Relaxed structures from a DFT study of SiCl4 adsorbed on Si-terminated C54-TiSi2(111)

They can include metastable forms and reference structures, such as a clean host or a free molecule. Learned potentials proposed many of the starting structures, and made any amorphous part.

A slab (Cl4Si49Ti24), relaxed in rev-vdW-DF2 with the first 30 atoms held:
77
Lattice="11.8869 0 0 -3.2621 11.4608 0 0 0 25" pbc="T T F"
Si 0.07 2.651 6
Si 6.014 2.651 6
Si 2.945 6.471 6
Si 8.889 6.471 6
Si -0.123 10.292 6
Si 5.82 10.292 6
Si 3.042 1.896 6.934
Si 8.986 1.896 6.934
Si -0.026 5.716 6.934
Si 5.917 5.716 6.934
Si 2.849 9.536 6.934
Si 8.792 9.536 6.934
Ti 5.072 0.384 7.256
Ti 11.016 0.384 7.256
Ti 2.004 4.204 7.256
Ti 7.947 4.204 7.256
Ti -1.065 8.024 7.256
Ti 4.879 8.024 7.256
Ti -0.968 3.448 8.19
Ti 4.975 3.448 8.19
Ti 1.907 7.269 8.19
Ti 7.85 7.269 8.19
Ti -1.162 11.089 8.19
Ti 4.782 11.089 8.19
Si 1.062 1.936 8.512
Si 7.005 1.936 8.512
Si 3.937 5.757 8.512
Si 9.88 5.757 8.512
Si 0.868 9.577 8.512
Si 6.812 9.577 8.512
Si 3.997 1.21 9.459
Si 9.94 1.212 9.457
Si 0.929 5.031 9.458
Si 6.872 5.032 9.458
Si -2.14 8.851 9.459
Si 3.804 8.851 9.458
Si 2.92 3.453 9.735
Si 8.863 3.453 9.733
Si -0.148 7.273 9.736
Si 5.795 7.273 9.735
Si 2.727 11.093 9.736
Si 8.67 11.093 9.736
Si -0.05 2.703 10.535
Si 5.894 2.703 10.538
Si 2.826 6.523 10.539
Si 8.769 6.523 10.539
Si -0.242 10.344 10.54
Si 5.7 10.343 10.533
Ti 1.992 1.185 11.13
Ti 7.935 1.183 11.127
Ti -1.076 5.004 11.129
Ti 4.867 5.004 11.127
Ti 1.799 8.824 11.127
Ti 7.742 8.825 11.13
Ti 4.924 0.45 11.9
Ti 10.869 0.451 11.901
Ti 1.859 4.273 11.899
Ti 7.799 4.27 11.898
Ti -1.212 8.09 11.901
Ti 4.73 8.09 11.899
Si 3.807 2.752 12.264
Si 9.752 2.752 12.251
Si 0.738 6.572 12.264
Si 6.681 6.571 12.263
Si -2.328 10.392 12.259
Si 3.61 10.392 12.265
Si 0.198 2.616 12.892
Si 6.143 2.606 12.898
Si 3.074 6.429 12.899
Si 9.017 6.427 12.899
Si 0.007 10.248 12.901
Si 5.945 10.245 12.887
Cl 7.749 0.77 15.851
Cl 11.059 0.466 16.009
Cl 9.66 3.488 15.989
Si 9.456 1.564 16.629
Cl 9.358 1.53 18.661

A slab (Cl4Si49Ti24), relaxed in rev-vdW-DF2 with the first 30 atoms held:
77
Lattice="11.8869 0 0 -3.2621 11.4608 0 0 0 25" pbc="T T F"
Si 0.07 2.651 6
Si 6.014 2.651 6
Si 2.945 6.471 6
Si 8.889 6.471 6
Si -0.123 10.292 6
Si 5.82 10.292 6
Si 3.042 1.896 6.934
Si 8.986 1.896 6.934
Si -0.026 5.716 6.934
Si 5.917 5.716 6.934
Si 2.849 9.536 6.934
Si 8.792 9.536 6.934
Ti 5.072 0.384 7.256
Ti 11.016 0.384 7.256
Ti 2.004 4.204 7.256
Ti 7.947 4.204 7.256
Ti -1.065 8.024 7.256
Ti 4.879 8.024 7.256
Ti -0.968 3.448 8.19
Ti 4.975 3.448 8.19
Ti 1.907 7.269 8.19
Ti 7.85 7.269 8.19
Ti -1.162 11.089 8.19
Ti 4.782 11.089 8.19
Si 1.062 1.936 8.512
Si 7.005 1.936 8.512
Si 3.937 5.757 8.512
Si 9.88 5.757 8.512
Si 0.868 9.577 8.512
Si 6.812 9.577 8.512
Si 3.997 1.212 9.458
Si 9.941 1.211 9.458
Si 0.929 5.031 9.459
Si 6.873 5.031 9.458
Si -2.14 8.851 9.459
Si 3.803 8.851 9.457
Si 2.92 3.453 9.737
Si 8.864 3.452 9.736
Si -0.148 7.272 9.735
Si 5.795 7.273 9.736
Si 2.727 11.093 9.734
Si 8.67 11.094 9.736
Si -0.049 2.702 10.54
Si 5.893 2.704 10.535
Si 2.826 6.523 10.54
Si 8.77 6.523 10.539
Si -0.244 10.343 10.534
Si 5.7 10.343 10.538
Ti 1.993 1.184 11.13
Ti 7.935 1.185 11.126
Ti -1.076 5.004 11.128
Ti 4.867 5.005 11.128
Ti 1.797 8.825 11.126
Ti 7.742 8.824 11.128
Ti 10.867 0.45 11.9
Ti 4.924 0.452 11.896
Ti 1.855 4.27 11.901
Ti 7.801 4.272 11.899
Ti -1.213 8.089 11.899
Ti 4.732 8.091 11.899
Si 3.806 2.753 12.265
Si 9.748 2.751 12.266
Si 0.739 6.572 12.264
Si 6.681 6.572 12.263
Si -2.333 10.392 12.265
Si 3.613 10.393 12.252
Si 0.198 2.607 12.9
Si 6.142 2.612 12.893
Si 3.074 6.429 12.9
Si 9.017 6.428 12.899
Si 0.004 10.244 12.89
Si 5.947 10.248 12.898
Cl 2.678 9.396 15.817
Cl 7.711 0.753 15.895
Cl 4.393 0.872 16.069
Si 2.787 11.272 16.605
Cl 2.891 11.154 18.634

A slab (Cl4Si49Ti24), relaxed in rev-vdW-DF2 with the first 30 atoms held:
77
Lattice="11.8869 0 0 -3.2621 11.4608 0 0 0 25" pbc="T T F"
Si 0.07 2.651 6
Si 6.014 2.651 6
Si 2.945 6.471 6
Si 8.889 6.471 6
Si -0.123 10.292 6
Si 5.82 10.292 6
Si 3.042 1.896 6.934
Si 8.986 1.896 6.934
Si -0.026 5.716 6.934
Si 5.917 5.716 6.934
Si 2.849 9.536 6.934
Si 8.792 9.536 6.934
Ti 5.072 0.384 7.256
Ti 11.016 0.384 7.256
Ti 2.004 4.204 7.256
Ti 7.947 4.204 7.256
Ti -1.065 8.024 7.256
Ti 4.879 8.024 7.256
Ti -0.968 3.448 8.19
Ti 4.975 3.448 8.19
Ti 1.907 7.269 8.19
Ti 7.85 7.269 8.19
Ti -1.162 11.089 8.19
Ti 4.782 11.089 8.19
Si 1.062 1.936 8.512
Si 7.005 1.936 8.512
Si 3.937 5.757 8.512
Si 9.88 5.757 8.512
Si 0.868 9.577 8.512
Si 6.812 9.577 8.512
Si 3.997 1.211 9.458
Si 9.941 1.211 9.459
Si 0.929 5.031 9.459
Si 6.871 5.032 9.457
Si -2.139 8.851 9.458
Si 3.803 8.852 9.458
Si 2.921 3.453 9.737
Si 8.863 3.453 9.736
Si -0.148 7.273 9.735
Si 5.795 7.273 9.734
Si 2.727 11.094 9.735
Si 8.67 11.093 9.736
Si -0.049 2.703 10.541
Si 5.893 2.702 10.533
Si 2.826 6.523 10.538
Si 8.768 6.523 10.534
Si -0.242 10.343 10.539
Si 5.701 10.343 10.54
Ti 1.993 1.184 11.128
Ti 7.935 1.185 11.13
Ti -1.077 5.006 11.13
Ti 4.867 5.004 11.127
Ti 1.798 8.825 11.127
Ti 7.743 8.825 11.129
Ti 4.924 0.45 11.899
Ti 10.869 0.45 11.901
Ti 1.856 4.271 11.9
Ti 7.801 4.272 11.901
Ti -1.209 8.094 11.898
Ti 4.73 8.091 11.898
Si 3.804 2.752 12.266
Si 9.753 2.751 12.258
Si 0.739 6.573 12.264
Si 6.683 6.572 12.254
Si -2.33 10.393 12.264
Si 3.613 10.392 12.263
Si 0.2 2.608 12.901
Si 6.139 2.605 12.888
Si 3.075 6.427 12.898
Si 9.016 6.438 12.89
Si 0.005 10.249 12.899
Si 5.949 10.247 12.899
Cl 4.77 4.668 15.852
Cl 8.074 4.299 16
Cl 6.734 7.347 16.011
Si 6.494 5.422 16.634
Cl 6.4 5.371 18.665

A slab (Cl4Si49Ti24), relaxed in rev-vdW-DF2 with the first 30 atoms held:
77
Lattice="11.8869 0 0 -3.2621 11.4608 0 0 0 25" pbc="T T F"
Si 0.07 2.651 6
Si 6.014 2.651 6
Si 2.945 6.471 6
Si 8.889 6.471 6
Si -0.123 10.292 6
Si 5.82 10.292 6
Si 3.042 1.896 6.934
Si 8.986 1.896 6.934
Si -0.026 5.716 6.934
Si 5.917 5.716 6.934
Si 2.849 9.536 6.934
Si 8.792 9.536 6.934
Ti 5.072 0.384 7.256
Ti 11.016 0.384 7.256
Ti 2.004 4.204 7.256
Ti 7.947 4.204 7.256
Ti -1.065 8.024 7.256
Ti 4.879 8.024 7.256
Ti -0.968 3.448 8.19
Ti 4.975 3.448 8.19
Ti 1.907 7.269 8.19
Ti 7.85 7.269 8.19
Ti -1.162 11.089 8.19
Ti 4.782 11.089 8.19
Si 1.062 1.936 8.512
Si 7.005 1.936 8.512
Si 3.937 5.757 8.512
Si 9.88 5.757 8.512
Si 0.868 9.577 8.512
Si 6.812 9.577 8.512
Si 3.998 1.211 9.458
Si 9.941 1.212 9.458
Si 0.928 5.031 9.459
Si 6.872 5.031 9.458
Si -2.141 8.853 9.457
Si 3.804 8.851 9.459
Si 2.92 3.453 9.736
Si 8.864 3.453 9.735
Si -0.149 7.273 9.736
Si 5.795 7.273 9.736
Si 2.727 11.093 9.735
Si 8.67 11.094 9.734
Si -0.049 2.703 10.54
Si 5.895 2.703 10.539
Si 2.826 6.524 10.54
Si 8.768 6.523 10.533
Si -0.244 10.343 10.534
Si 5.701 10.343 10.538
Ti 1.993 1.184 11.129
Ti 7.936 1.185 11.127
Ti -1.077 5.005 11.13
Ti 4.867 5.004 11.128
Ti 1.798 8.826 11.13
Ti 7.742 8.824 11.127
Ti 4.928 0.453 11.898
Ti 10.867 0.451 11.898
Ti 1.857 4.27 11.901
Ti 7.799 4.27 11.899
Ti -1.211 8.092 11.901
Ti 4.731 8.091 11.9
Si 3.807 2.752 12.264
Si 9.75 2.752 12.263
Si 0.741 6.572 12.258
Si 6.678 6.573 12.266
Si -2.329 10.393 12.254
Si 3.613 10.393 12.264
Si 0.199 2.606 12.899
Si 6.142 2.609 12.899
Si 3.075 6.428 12.901
Si 9.014 6.426 12.888
Si 5.949 10.248 12.898
Si 0.004 10.258 12.89
Cl 7.643 8.504 15.847
Cl -0.942 8.116 16.003
Cl -2.265 11.171 16.019
Si -2.518 9.246 16.636
Cl 9.268 9.189 18.667

A slab (Cl4Si49Ti24), relaxed in rev-vdW-DF2 with the first 30 atoms held:
77
Lattice="11.8869 0 0 -3.2621 11.4608 0 0 0 25" pbc="T T F"
Si 0.07 2.651 6
Si 6.014 2.651 6
Si 2.945 6.471 6
Si 8.889 6.471 6
Si -0.123 10.292 6
Si 5.82 10.292 6
Si 3.042 1.896 6.934
Si 8.986 1.896 6.934
Si -0.026 5.716 6.934
Si 5.917 5.716 6.934
Si 2.849 9.536 6.934
Si 8.792 9.536 6.934
Ti 5.072 0.384 7.256
Ti 11.016 0.384 7.256
Ti 2.004 4.204 7.256
Ti 7.947 4.204 7.256
Ti -1.065 8.024 7.256
Ti 4.879 8.024 7.256
Ti -0.968 3.448 8.19
Ti 4.975 3.448 8.19
Ti 1.907 7.269 8.19
Ti 7.85 7.269 8.19
Ti -1.162 11.089 8.19
Ti 4.782 11.089 8.19
Si 1.062 1.936 8.512
Si 7.005 1.936 8.512
Si 3.937 5.757 8.512
Si 9.88 5.757 8.512
Si 0.868 9.577 8.512
Si 6.812 9.577 8.512
Si 3.998 1.211 9.458
Si 9.94 1.212 9.458
Si 0.928 5.031 9.459
Si 6.872 5.031 9.458
Si -2.141 8.853 9.457
Si 3.804 8.851 9.459
Si 2.92 3.453 9.736
Si 8.864 3.453 9.735
Si -0.148 7.273 9.736
Si 5.795 7.273 9.736
Si 2.727 11.093 9.735
Si 8.669 11.094 9.733
Si -0.049 2.703 10.539
Si 5.895 2.703 10.539
Si 2.826 6.523 10.54
Si 8.768 6.523 10.533
Si -0.243 10.343 10.535
Si 5.7 10.343 10.538
Ti 1.992 1.184 11.129
Ti 7.936 1.184 11.127
Ti -1.077 5.005 11.13
Ti 4.867 5.004 11.127
Ti 1.798 8.826 11.13
Ti 7.742 8.824 11.127
Ti 4.927 0.453 11.899
Ti 10.867 0.45 11.898
Ti 1.857 4.271 11.901
Ti 7.799 4.27 11.899
Ti -1.211 8.091 11.901
Ti 4.73 8.091 11.899
Si -2.328 10.392 12.25
Si 3.807 2.752 12.264
Si 9.749 2.752 12.263
Si 0.74 6.572 12.26
Si 6.678 6.573 12.265
Si 3.613 10.393 12.264
Si 0.198 2.608 12.898
Si 6.142 2.609 12.899
Si 3.075 6.428 12.901
Si 9.014 6.425 12.889
Si 5.949 10.247 12.897
Si 0.004 10.256 12.893
Cl 7.51 8.409 15.849
Cl -1.064 8.161 16.043
Cl -2.508 11.159 15.964
Si 9.198 9.243 16.632
Cl 9.08 9.237 18.663
